Relaxed crystal structures

Ba4Mo2TcO12 (R-3m), relaxed in r2SCAN+U:
{"group": "R-3m", "cell": {"a": 5.729, "c": 27.818}, "sites": [["Tc", "3a", 0, 0, 0], ["Mo", "6c", 0, 0, 0.4213], ["Ba", "6c", 0, 0, 0.1313], ["Ba", "6c", 0, 0, 0.2915], ["O", "18h", -0.1678, 0.6644, 0.9585], ["O", "18h", 0.4915, 0.5085, 0.1202]]}

Ba4Mo2TcO12 (R-3m), relaxed in HSE06:
{"group": "R-3m", "cell": {"a": 5.712, "c": 27.811}, "sites": [["Tc", "3a", 0, 0, 0], ["Mo", "6c", 0, 0, 0.4212], ["Ba", "6c", 0, 0, 0.1303], ["Ba", "6c", 0, 0, 0.2922], ["O", "18h", 0.1679, 0.8321, 0.0414], ["O", "18h", 0.4905, 0.5095, 0.1196]]}

BaMo2TcO9 (P-3m1), relaxed in r2SCAN+U:
{"group": "P-3m1", "cell": {"a": 5.471, "c": 6.701}, "sites": [["Ba", "1a", 0, 0, 0], ["Mo", "2d", "1/3", "2/3", 0.1826], ["Tc", "1b", 0, 0, 0.5], ["O", "3e", 0.5, 0, 0], ["O", "6i", 0.1675, 0.8325, 0.3332]]}

Ba4Mo2ReO12 (R-3m), relaxed in r2SCAN+U:
{"group": "R-3m", "cell": {"a": 5.757, "c": 28.647}, "sites": [["Re", "3a", 0, 0, 0], ["Mo", "6c", 0, 0, 0.2503], ["Ba", "6c", 0, 0, 0.1282], ["Ba", "6c", 0, 0, 0.3776], ["O", "18h", 0.8337, 0.1663, 0.0393], ["O", "18h", 0.5131, 0.4869, 0.1171]]}

Ba4Mo2TcO12 (R-3m), relaxed in r2SCAN+U:
{"group": "R-3m", "cell": {"a": 5.755, "c": 28.655}, "sites": [["Tc", "3a", 0, 0, 0], ["Mo", "6c", 0, 0, 0.2495], ["Ba", "6c", 0, 0, 0.1269], ["Ba", "6c", 0, 0, 0.3763], ["O", "18h", 0.8326, 0.1674, 0.0398], ["O", "18h", 0.5129, 0.4871, 0.1173]]}

Ba4Mo2TcO12 (P63mc), relaxed in r2SCAN+U:
{"group": "P6_3mc", "cell": {"a": 5.742, "c": 18.807}, "sites": [["Tc", "2b", "1/3", "2/3", 0.2501], ["Mo", "2a", 0, 0, 0.1195], ["Mo", "2b", "2/3", "1/3", 0.3777], ["Ba", "2b", "1/3", "2/3", 0.0623], ["Ba", "2b", "2/3", "1/3", 0.1879], ["Ba", "2a", 0, 0, 0.3152], ["Ba", "2b", "1/3", "2/3", 0.4497], ["O", "6c", 0.842, 0.158, 0.0721], ["O", "6c", 0.1655, 0.8345, 0.1885], ["O", "6c", 0.5009, 0.4991, 0.3105], ["O", "6c", 0.8207, 0.1793, 0.4287]]}

Ba4Mo2TcO12 (R-3m), relaxed in r2SCAN+U:
{"group": "R-3m", "cell": {"a": 5.87, "c": 29.536}, "sites": [["Tc", "3b", 0, 0, 0.5], ["Mo", "6c", 0, 0, 0.4064], ["Ba", "6c", 0, 0, 0.1273], ["Ba", "6c", 0, 0, 0.2837], ["O", "18h", 0.1763, 0.8237, 0.0464], ["O", "18h", 0.4852, 0.5148, 0.1233]]}
